Relaxed point defects in MoGe2 (Pnma)

Each is one defect in a periodic cell, named by the atoms that it adds and removes. Nearby atoms may have rearranged, and its site needn't be the most stable one. Unless it was free, the lattice is the bulk crystal's, which may come from another functional.

Cu in place of one Mo atom (CuGe32Mo15), relaxed in r2SCAN:
48
Lattice="-6.3488 -6.9235 0 6.3488 -6.9235 0 6.3488 0 8.5751" pbc="T T T"
Ge -2.325 -9.516 0.36
Ge 4.023 -9.523 0.36
Ge -2.334 -6.058 0.404
Ge 4.037 -6.058 0.356
Ge -0.438 -11.214 1.129
Ge -0.396 -7.785 1.129
Ge 5.911 -7.826 1.129
Ge -0.396 -4.331 1.129
Cu 1.433 -12.982 1.399
Mo 1.586 -9.506 1.465
Mo 1.599 -6.058 1.454
Mo 1.586 -2.611 1.465
Mo -1.576 -9.527 2.841
Mo 4.773 -9.512 2.841
Mo 4.753 -6.058 2.828
Mo -1.52 -6.058 2.859
Ge 2.803 -11.275 3.137
Ge 2.803 -0.841 3.137
Ge 2.772 -7.79 3.164
Ge 2.772 -4.326 3.164
Ge 0.868 -9.529 3.942
Ge 0.875 -6.058 3.936
Ge 7.223 -6.058 3.88
Ge 0.868 -2.587 3.942
Ge 5.499 -7.766 4.643
Ge 5.499 -4.35 4.643
Ge 5.51 -11.24 4.651
Ge -0.839 -7.8 4.651
Ge 3.6 -12.982 5.398
Ge 3.581 -9.528 5.419
Ge 3.581 -6.058 5.416
Ge 3.581 -2.588 5.419
Mo 7.945 -7.768 5.738
Mo 7.945 -4.348 5.738
Mo 1.601 -7.787 5.771
Mo 1.601 -4.329 5.771
Mo 4.779 -11.248 7.128
Mo 4.739 -7.767 7.129
Mo 4.739 -4.35 7.129
Mo 4.779 -0.868 7.128
Ge 0.354 -6.058 7.291
Ge 6.749 -9.484 7.446
Ge 6.749 -2.632 7.446
Ge 6.749 -6.058 7.458
Ge 8.674 -7.787 8.212
Ge 8.674 -4.329 8.212
Ge 2.291 -7.775 8.257
Ge 2.291 -4.341 8.257

Cu in place of one Ge atom (CuGe31Mo16), relaxed in r2SCAN:
48
Lattice="-6.3488 -6.9235 0 6.3488 -6.9235 0 6.3488 0 8.5751" pbc="T T T"
Ge -2.311 -6.058 0.34
Ge 4.032 -6.058 0.344
Ge -2.31 -9.525 0.353
Ge 4.039 -9.515 0.353
Ge -0.419 -7.79 1.123
Ge -0.419 -4.326 1.123
Ge -0.403 -11.283 1.168
Ge 5.946 -7.757 1.168
Mo 1.612 -12.982 1.415
Mo 1.584 -9.52 1.474
Mo 1.585 -6.058 1.477
Mo 1.584 -2.596 1.474
Mo -1.597 -9.518 2.822
Mo 4.752 -9.521 2.822
Mo -1.587 -6.058 2.814
Mo 4.703 -6.058 2.807
Ge 2.678 -11.313 3.192
Ge 2.753 -7.799 3.174
Ge 2.753 -4.318 3.174
Ge 2.678 -0.803 3.192
Ge 0.836 -9.521 3.941
Ge 0.845 -6.058 3.94
Cu 7.238 -6.058 3.906
Ge 0.836 -2.596 3.941
Ge 5.47 -11.256 4.636
Ge -0.879 -7.784 4.636
Ge 5.6 -7.678 4.609
Ge 5.6 -4.438 4.609
Ge 3.516 -12.982 5.397
Ge 3.619 -9.481 5.39
Ge 3.595 -6.058 5.398
Ge 3.619 -2.636 5.39
Mo 1.578 -7.784 5.757
Mo 7.952 -7.844 5.795
Mo 1.578 -4.332 5.757
Mo 7.952 -4.272 5.795
Mo 4.752 -11.252 7.101
Mo 4.771 -7.789 7.097
Mo 4.771 -4.328 7.097
Mo 4.752 -0.864 7.101
Ge 6.78 -6.058 7.41
Ge 6.763 -9.532 7.462
Ge 0.41 -6.058 7.47
Ge 6.763 -2.584 7.462
Ge 2.329 -7.795 8.214
Ge 8.67 -7.792 8.234
Ge 2.329 -4.322 8.214
Ge 8.67 -4.325 8.234
